Relaxed structures: Bi3InS6

The In and Bi atoms of Bi3InS6 were arranged in different patterns on the sites that they share. All patterns used one cell of 20 atoms with 8 of these sites, and the atoms and the lattice relaxed.

Bi3InS6 (R3m), relaxed in rev-vdW-DF2 (VASP):
{"group": "R3m", "cell": {"a": 3.981, "c": 54.931}, "sites": [["Bi", "3a", 0, 0, 0.003], ["Bi", "3a", 0, 0, 0.1049], ["Bi", "3a", 0, 0, 0.5069], ["In", "3a", 0, 0, 0.6042], ["S", "3a", 0, 0, 0.2005], ["S", "3a", 0, 0, 0.3019], ["S", "3a", 0, 0, 0.4112], ["S", "3a", 0, 0, 0.6965], ["S", "3a", 0, 0, 0.8057], ["S", "3a", 0, 0, 0.9163]]}

Bi3InS6 (R-3m), R-3m order with 17% unlike pairs, relaxed in rev-vdW-DF2 (VASP):
{"group": "R-3m", "cell": {"a": 3.981, "c": 109.959}, "sites": [["Bi", "6c", 0, 0, 0.2265], ["Bi", "6c", 0, 0, 0.2774], ["Bi", "6c", 0, 0, 0.4745], ["In", "6c", 0, 0, 0.0232], ["S", "6c", 0, 0, 0.0693], ["S", "6c", 0, 0, 0.124], ["S", "6c", 0, 0, 0.1787], ["S", "6c", 0, 0, 0.3207], ["S", "6c", 0, 0, 0.3721], ["S", "6c", 0, 0, 0.4267]]}

Bi3InS6 (R-3m), R-3m order with 0% unlike pairs, relaxed in r2SCAN+D3(BJ) (VASP):
{"group": "R-3m", "cell": {"a": 3.952, "c": 111.35}, "sites": [["Bi", "6c", 0, 0, 0.0983], ["Bi", "6c", 0, 0, 0.1497], ["Bi", "6c", 0, 0, 0.3978], ["In", "6c", 0, 0, 0.3491], ["S", "3a", 0, 0, 0], ["S", "3b", 0, 0, 0.5], ["S", "6c", 0, 0, 0.0513], ["S", "6c", 0, 0, 0.1967], ["S", "6c", 0, 0, 0.2519], ["S", "6c", 0, 0, 0.3074], ["S", "6c", 0, 0, 0.4448]]}

Bi3InS6 (R-3m), R-3m order with 0% unlike pairs, relaxed in rev-vdW-DF2 (VASP):
{"group": "R-3m", "cell": {"a": 3.975, "c": 110.218}, "sites": [["Bi", "6c", 0, 0, 0.1024], ["Bi", "6c", 0, 0, 0.3505], ["Bi", "6c", 0, 0, 0.4015], ["In", "6c", 0, 0, 0.1507], ["S", "3a", 0, 0, 0], ["S", "3b", 0, 0, 0.5], ["S", "6c", 0, 0, 0.0546], ["S", "6c", 0, 0, 0.1932], ["S", "6c", 0, 0, 0.2481], ["S", "6c", 0, 0, 0.3027], ["S", "6c", 0, 0, 0.4492]]}
